Relaxed structures: P63/mmc Mg(0001) on Pm-3m HoHg(111)

19 cells of Mg(0001) on 7 of HoHg(111), with [7-810] along [2-31]; the film is strained by +0.0% and +0.0% in the plane and +0.1% along its normal. The learned potential PET-MAD placed the film on the substrate, for up to three pairs of terminations. DFT then relaxed up to 6 Å on each side of the interface, with the rest of the substrate held and the rest of the film rigid, and the same atoms of each slab alone.

The interface (Hg42Ho42Mg95), relaxed in r2SCAN+rVV10:
179
Lattice="-2.588 13.4477 0 -10.352 -8.9651 0 0 0 38.4" pbc="T T F"
Ho -7.771 -4.489 7.121
Ho -10.359 -0.006 7.121
Ho -5.183 -0.006 7.121
Ho -0.007 -0.006 7.121
Ho -7.771 4.477 7.121
Ho -2.595 4.477 7.121
Ho -5.183 8.959 7.121
Hg -10.357 -5.981 7.849
Hg -7.769 -1.499 7.849
Hg -2.593 -1.499 7.849
Hg -10.357 2.984 7.849
Hg -5.181 2.984 7.849
Hg -7.769 7.466 7.849
Hg -2.593 7.466 7.849
Ho -10.357 -2.997 9.148
Ho -5.181 -2.997 9.148
Ho -7.769 1.486 9.148
Ho -2.593 1.486 9.148
Ho -10.357 5.968 9.148
Ho -5.181 5.968 9.148
Ho -2.593 10.451 9.148
Hg -7.769 -4.484 10.211
Hg -10.357 -0.002 10.211
Hg -5.181 -0.002 10.211
Hg -0.005 -0.002 10.211
Hg -7.769 4.481 10.211
Hg -2.593 4.481 10.211
Hg -5.181 8.963 10.211
Ho -10.353 -5.981 11.367
Ho -7.765 -1.498 11.367
Ho -2.589 -1.498 11.367
Ho -10.353 2.985 11.367
Ho -5.177 2.985 11.367
Ho -7.765 7.467 11.367
Ho -2.589 7.467 11.367
Hg -10.352 -2.988 12.431
Hg -5.176 -2.988 12.431
Hg -7.764 1.494 12.431
Hg -2.588 1.494 12.431
Hg -10.352 5.977 12.431
Hg -5.176 5.977 12.431
Hg -2.588 10.459 12.431
Ho -7.764 -4.483 13.487
Ho -10.352 0 13.487
Ho -5.176 0 13.487
Ho 0 0 13.487
Ho -7.764 4.483 13.487
Ho -2.588 4.483 13.487
Ho -5.176 8.965 13.487
Hg -2.59 7.475 14.43
Hg -10.352 -5.957 14.51
Hg -10.373 2.958 14.513
Hg -7.738 7.454 14.519
Hg -7.776 -1.537 14.57
Hg -2.55 -1.485 14.558
Hg -5.197 3.01 14.558
Ho -10.343 5.971 15.537
Ho -10.447 -2.99 15.551
Ho -5.115 -2.979 15.562
Ho -7.775 1.456 15.565
Ho -2.614 1.532 15.567
Ho -5.126 6.051 15.555
Ho -2.55 10.379 15.564
Hg -7.881 -4.567 16.521
Hg -12.805 4.421 16.528
Hg -7.766 4.636 16.558
Hg -5.173 0.001 16.677
Hg -10.304 -0.084 16.761
Hg -2.679 4.468 16.777
Hg -5.125 9.041 16.787
Ho -10.333 -6.111 17.748
Ho -7.617 -1.862 17.826
Ho -2.324 -1.212 17.845
Ho -10.226 3.039 17.752
Ho -5.526 3.051 17.838
Ho -7.899 7.556 17.758
Ho -2.578 7.455 17.887
Hg -10.389 -3.123 18.512
Hg -5.284 6.113 18.506
Hg -2.433 10.465 18.517
Hg -4.682 -2.968 18.563
Hg -7.995 1.052 18.56
Hg -2.815 1.902 18.57
Hg -10.342 5.955 18.659
Mg -5.169 -0.022 19.746
Mg -10.476 1.13 20.544
Mg -8.835 -4.094 20.63
Mg -1.514 3.98 20.552
Mg -6.861 5.174 20.632
Mg -6.13 8.251 20.558
Mg -2.419 12.264 20.66
Mg -9.55 -7.128 20.896
Mg -5.997 -3.089 20.915
Mg -2.95 -2.175 20.899
Mg -11.192 -1.904 20.892
Mg -8.152 -0.89 20.892
Mg -2.124 0.78 20.923
Mg -7.41 2.2 20.923
Mg -4.433 2.961 20.908
Mg -9.796 4.209 20.904
Mg -3.8 6.097 20.876
Mg -9.133 7.293 20.912
Mg -3.143 9.154 20.886
Mg -10.079 -5.362 23.36
Mg -7.11 -4.45 23.411
Mg -4.099 -3.529 23.402
Mg -9.372 -2.321 23.403
Mg -6.379 -1.344 23.399
Mg -3.436 -0.43 23.404
Mg -11.696 -0.177 23.39
Mg -0.372 0.49 23.41
Mg -8.733 0.785 23.398
Mg -5.699 1.662 23.409
Mg -2.679 2.635 23.409
Mg -11.045 2.851 23.364
Mg -8.029 3.853 23.41
Mg -5.052 4.744 23.402
Mg -2.033 5.687 23.391
Mg -7.328 6.877 23.365
Mg -4.371 7.832 23.39
Mg -3.68 10.914 23.402
Mg -10.346 5.94 23.466
Mg -9.529 -7.115 25.991
Mg -8.848 -4.048 25.991
Mg -5.851 -3.105 25.991
Mg -2.854 -2.161 25.991
Mg -11.163 -1.925 25.991
Mg -8.167 -0.982 25.991
Mg -5.17 -0.038 25.991
Mg -2.173 0.906 25.991
Mg -10.482 1.142 25.991
Mg -7.486 2.085 25.991
Mg -4.489 3.029 25.991
Mg -1.492 3.973 25.991
Mg -9.801 4.209 25.991
Mg -6.805 5.152 25.991
Mg -3.808 6.096 25.991
Mg -9.12 7.276 25.991
Mg -6.124 8.22 25.991
Mg -3.127 9.163 25.991
Mg -2.446 12.23 25.991
Mg -10.072 -5.386 28.588
Mg -7.075 -4.443 28.588
Mg -4.078 -3.499 28.588
Mg -9.391 -2.319 28.588
Mg -6.394 -1.376 28.588
Mg -3.397 -0.432 28.588
Mg -11.706 -0.196 28.588
Mg -0.401 0.512 28.588
Mg -8.71 0.748 28.588
Mg -5.713 1.691 28.588
Mg -2.716 2.635 28.588
Mg -11.025 2.871 28.588
Mg -8.029 3.814 28.588
Mg -5.032 4.758 28.588
Mg -2.035 5.702 28.588
Mg -10.344 5.938 28.588
Mg -7.348 6.882 28.588
Mg -4.351 7.825 28.588
Mg -3.67 10.892 28.588
Mg -9.528 -7.116 31.205
Mg -8.847 -4.049 31.205
Mg -5.851 -3.105 31.205
Mg -2.854 -2.162 31.205
Mg -11.163 -1.926 31.205
Mg -8.166 -0.982 31.205
Mg -5.17 -0.038 31.205
Mg -2.173 0.906 31.205
Mg -10.482 1.141 31.205
Mg -7.485 2.085 31.205
Mg -4.488 3.029 31.205
Mg -1.492 3.973 31.205
Mg -9.801 4.208 31.205
Mg -6.804 5.152 31.205
Mg -3.807 6.096 31.205
Mg -9.12 7.276 31.205
Mg -6.123 8.219 31.205
Mg -3.126 9.163 31.205
Mg -2.445 12.23 31.205

The strained slab of P63/mmc Mg(0001) alone (Mg95), relaxed in r2SCAN+rVV10:
95
Lattice="-2.588 13.4477 0 -10.352 -8.9651 0 0 0 24" pbc="T T F"
Mg -9.539 -7.119 6.791
Mg -8.859 -4.052 6.79
Mg -5.861 -3.109 6.791
Mg -2.865 -2.165 6.791
Mg -11.174 -1.929 6.791
Mg -8.178 -0.985 6.79
Mg -5.181 -0.041 6.786
Mg -2.184 0.903 6.792
Mg -10.493 1.138 6.79
Mg -7.497 2.081 6.792
Mg -4.499 3.026 6.791
Mg -1.502 3.97 6.79
Mg -9.812 4.206 6.791
Mg -6.815 5.149 6.79
Mg -3.819 6.092 6.791
Mg -9.131 7.272 6.791
Mg -6.134 8.216 6.79
Mg -3.137 9.16 6.791
Mg -2.456 12.226 6.79
Mg -10.081 -5.387 9.408
Mg -7.084 -4.442 9.408
Mg -4.087 -3.5 9.409
Mg -9.399 -2.321 9.409
Mg -6.403 -1.376 9.407
Mg -3.407 -0.432 9.407
Mg -11.715 -0.197 9.408
Mg -0.41 0.511 9.408
Mg -8.719 0.747 9.409
Mg -5.722 1.69 9.407
Mg -2.725 2.636 9.409
Mg -11.034 2.871 9.408
Mg -8.037 3.814 9.408
Mg -5.042 4.758 9.409
Mg -2.045 5.702 9.408
Mg -10.353 5.938 9.409
Mg -7.357 6.881 9.408
Mg -4.36 7.825 9.407
Mg -3.678 10.893 9.409
Mg -9.537 -7.118 12
Mg -8.856 -4.051 12
Mg -5.859 -3.107 12
Mg -2.862 -2.163 12
Mg -11.171 -1.927 12
Mg -8.175 -0.984 12
Mg -5.178 -0.04 12
Mg -2.181 0.904 12
Mg -10.49 1.14 12
Mg -7.494 2.083 12
Mg -4.497 3.027 12
Mg -1.5 3.971 12
Mg -9.809 4.207 12
Mg -6.812 5.15 12
Mg -3.816 6.094 12
Mg -9.128 7.274 12
Mg -6.131 8.217 12
Mg -3.135 9.161 12
Mg -2.454 12.228 12
Mg -10.079 -5.389 14.597
Mg -7.083 -4.445 14.597
Mg -4.086 -3.501 14.597
Mg -9.399 -2.322 14.597
Mg -6.402 -1.378 14.597
Mg -3.405 -0.434 14.597
Mg -11.714 -0.198 14.597
Mg -0.408 0.509 14.597
Mg -8.717 0.745 14.597
Mg -5.721 1.689 14.597
Mg -2.724 2.633 14.597
Mg -11.033 2.869 14.597
Mg -8.036 3.812 14.597
Mg -5.04 4.756 14.597
Mg -2.043 5.7 14.597
Mg -10.352 5.936 14.597
Mg -7.355 6.879 14.597
Mg -4.359 7.823 14.597
Mg -3.678 10.89 14.597
Mg -9.536 -7.118 17.214
Mg -8.855 -4.051 17.214
Mg -5.858 -3.107 17.214
Mg -2.862 -2.164 17.214
Mg -11.171 -1.928 17.214
Mg -8.174 -0.984 17.214
Mg -5.177 -0.04 17.214
Mg -2.181 0.903 17.214
Mg -10.489 1.139 17.214
Mg -7.493 2.083 17.214
Mg -4.496 3.027 17.214
Mg -1.5 3.97 17.214
Mg -9.808 4.206 17.214
Mg -6.812 5.15 17.214
Mg -3.815 6.094 17.214
Mg -9.127 7.273 17.214
Mg -6.131 8.217 17.214
Mg -3.134 9.161 17.214
Mg -2.453 12.228 17.214

The interface (Hg42Ho42Mg95), relaxed in r2SCAN+rVV10:
179
Lattice="-2.588 13.4477 0 -10.352 -8.9651 0 0 0 38.4" pbc="T T F"
Hg -10.356 -5.976 6.982
Hg -7.768 -1.494 6.982
Hg -2.592 -1.494 6.982
Hg -10.356 2.989 6.982
Hg -5.18 2.989 6.982
Hg -7.768 7.471 6.982
Hg -2.592 7.471 6.982
Ho -10.353 -2.991 7.88
Ho -5.177 -2.991 7.88
Ho -7.765 1.492 7.88
Ho -2.589 1.492 7.88
Ho -10.353 5.974 7.88
Ho -5.177 5.974 7.88
Ho -2.589 10.457 7.88
Hg -7.768 -4.484 8.839
Hg -10.357 -0.001 8.839
Hg -5.18 -0.001 8.839
Hg -0.004 -0.001 8.839
Hg -7.768 4.481 8.839
Hg -2.592 4.481 8.839
Hg -5.18 8.964 8.839
Ho -10.355 -5.98 10.016
Ho -7.767 -1.497 10.016
Ho -2.591 -1.498 10.016
Ho -10.355 2.985 10.016
Ho -5.179 2.985 10.016
Ho -7.767 7.468 10.016
Ho -2.591 7.468 10.016
Hg -10.355 -2.986 11.079
Hg -5.179 -2.986 11.079
Hg -7.767 1.497 11.079
Hg -2.591 1.497 11.079
Hg -10.355 5.979 11.079
Hg -5.179 5.979 11.079
Hg -2.591 10.462 11.079
Ho -7.764 -4.483 12.154
Ho -10.352 0 12.154
Ho -5.176 0 12.154
Ho 0 0 12.154
Ho -7.764 4.483 12.154
Ho -2.588 4.483 12.154
Ho -5.176 8.965 12.154
Hg -10.352 -5.977 13.211
Hg -7.764 -1.494 13.211
Hg -2.588 -1.494 13.211
Hg -10.352 2.988 13.211
Hg -5.176 2.988 13.211
Hg -7.764 7.471 13.211
Hg -2.588 7.471 13.211
Ho -2.587 10.46 14.214
Ho -10.361 -2.972 14.291
Ho -5.154 -2.988 14.293
Ho -10.356 5.945 14.311
Ho -7.722 1.501 14.371
Ho -2.59 1.503 14.373
Ho -5.162 5.966 14.382
Hg -7.781 -4.487 15.197
Hg -10.314 -0.003 15.188
Hg -5.111 0.004 15.248
Hg -0.017 0.016 15.183
Hg -7.721 4.451 15.221
Hg -2.591 4.502 15.238
Hg -5.171 8.978 15.188
Ho -10.545 2.909 16.343
Ho -10.401 -5.895 16.395
Ho -2.414 -1.643 16.396
Ho -7.667 -1.538 16.366
Ho -7.86 7.44 16.355
Ho -2.515 7.712 16.366
Ho -5.092 2.937 16.546
Hg -5.138 -3.055 17.498
Hg -10.305 -2.92 17.481
Hg -10.408 6.022 17.508
Hg -7.463 1.312 17.623
Hg -5.509 5.803 17.567
Hg -2.513 1.869 17.92
Hg -2.584 10.448 18.05
Ho -10.123 0.077 18.219
Ho -0.078 0.121 18.174
Ho -8.052 4.235 18.218
Ho -5.242 8.697 18.215
Ho -7.776 -4.471 18.33
Ho -4.788 -0.135 18.277
Ho -2.695 4.937 18.266
Mg -10.701 -5.646 20.031
Mg -7.352 -1.41 20.096
Mg -7.98 7.049 20.104
Mg -4.512 11.159 20.238
Mg -2.281 8.508 20.275
Mg -11.52 2.743 20.389
Mg -4.917 -3.367 20.489
Mg -10.209 -2.553 20.481
Mg -6.606 1.724 20.473
Mg -5.67 4.868 20.491
Mg -10.898 5.914 20.511
Mg -3.522 2.541 20.594
Mg -1.11 0.479 21.13
Mg -9.539 0.594 21.238
Mg -8.691 3.858 21.248
Mg -5.123 7.949 21.24
Mg -7.816 -4.486 21.336
Mg -4.313 -0.418 21.305
Mg -2.754 5.588 21.29
Mg -2.657 10.453 23.178
Mg -8.409 -2.65 23.534
Mg -7.61 0.327 23.485
Mg -1.726 2.266 23.465
Mg -12.247 4.531 23.509
Mg -9.338 5.599 23.548
Mg -6.357 6.401 23.478
Mg -9.102 -5.884 23.556
Mg -5.96 -4.879 23.556
Mg -11.279 -3.723 23.567
Mg -5.446 -1.862 23.581
Mg -2.348 -0.853 23.591
Mg -10.766 -0.683 23.58
Mg -4.683 1.322 23.598
Mg -10.018 2.422 23.602
Mg -6.97 3.363 23.571
Mg -4.054 4.324 23.579
Mg -3.344 7.423 23.629
Mg -5.661 9.632 23.586
Mg -10.826 -5.416 26.15
Mg -7.829 -4.472 26.15
Mg -4.833 -3.529 26.15
Mg -10.145 -2.349 26.15
Mg -7.148 -1.405 26.15
Mg -4.152 -0.462 26.15
Mg -1.155 0.482 26.15
Mg -9.464 0.718 26.15
Mg -6.467 1.662 26.15
Mg -3.471 2.605 26.15
Mg -11.78 2.841 26.15
Mg -8.783 3.785 26.15
Mg -5.786 4.729 26.15
Mg -2.79 5.672 26.15
Mg -11.098 5.908 26.15
Mg -8.102 6.852 26.15
Mg -5.105 7.796 26.15
Mg -2.108 8.739 26.15
Mg -4.424 10.863 26.15
Mg -9.053 -5.81 28.747
Mg -6.057 -4.867 28.747
Mg -8.372 -2.743 28.747
Mg -5.376 -1.8 28.747
Mg -2.379 -0.856 28.747
Mg -10.688 -0.62 28.747
Mg -7.691 0.324 28.747
Mg -4.695 1.267 28.747
Mg -1.698 2.211 28.747
Mg -10.007 2.447 28.747
Mg -7.01 3.391 28.747
Mg -4.013 4.334 28.747
Mg -12.322 4.57 28.747
Mg -1.017 5.278 28.747
Mg -9.326 5.514 28.747
Mg -6.329 6.458 28.747
Mg -3.333 7.401 28.747
Mg -5.648 9.525 28.747
Mg -2.651 10.468 28.747
Mg -10.825 -5.417 31.364
Mg -7.829 -4.473 31.364
Mg -4.832 -3.529 31.364
Mg -10.144 -2.35 31.364
Mg -7.148 -1.406 31.364
Mg -4.151 -0.462 31.364
Mg -1.154 0.482 31.364
Mg -9.463 0.718 31.364
Mg -6.467 1.661 31.364
Mg -3.47 2.605 31.364
Mg -11.779 2.841 31.364
Mg -8.782 3.785 31.364
Mg -5.786 4.728 31.364
Mg -2.789 5.672 31.364
Mg -11.098 5.908 31.364
Mg -8.101 6.852 31.364
Mg -5.105 7.795 31.364
Mg -2.108 8.739 31.364
Mg -4.423 10.862 31.364
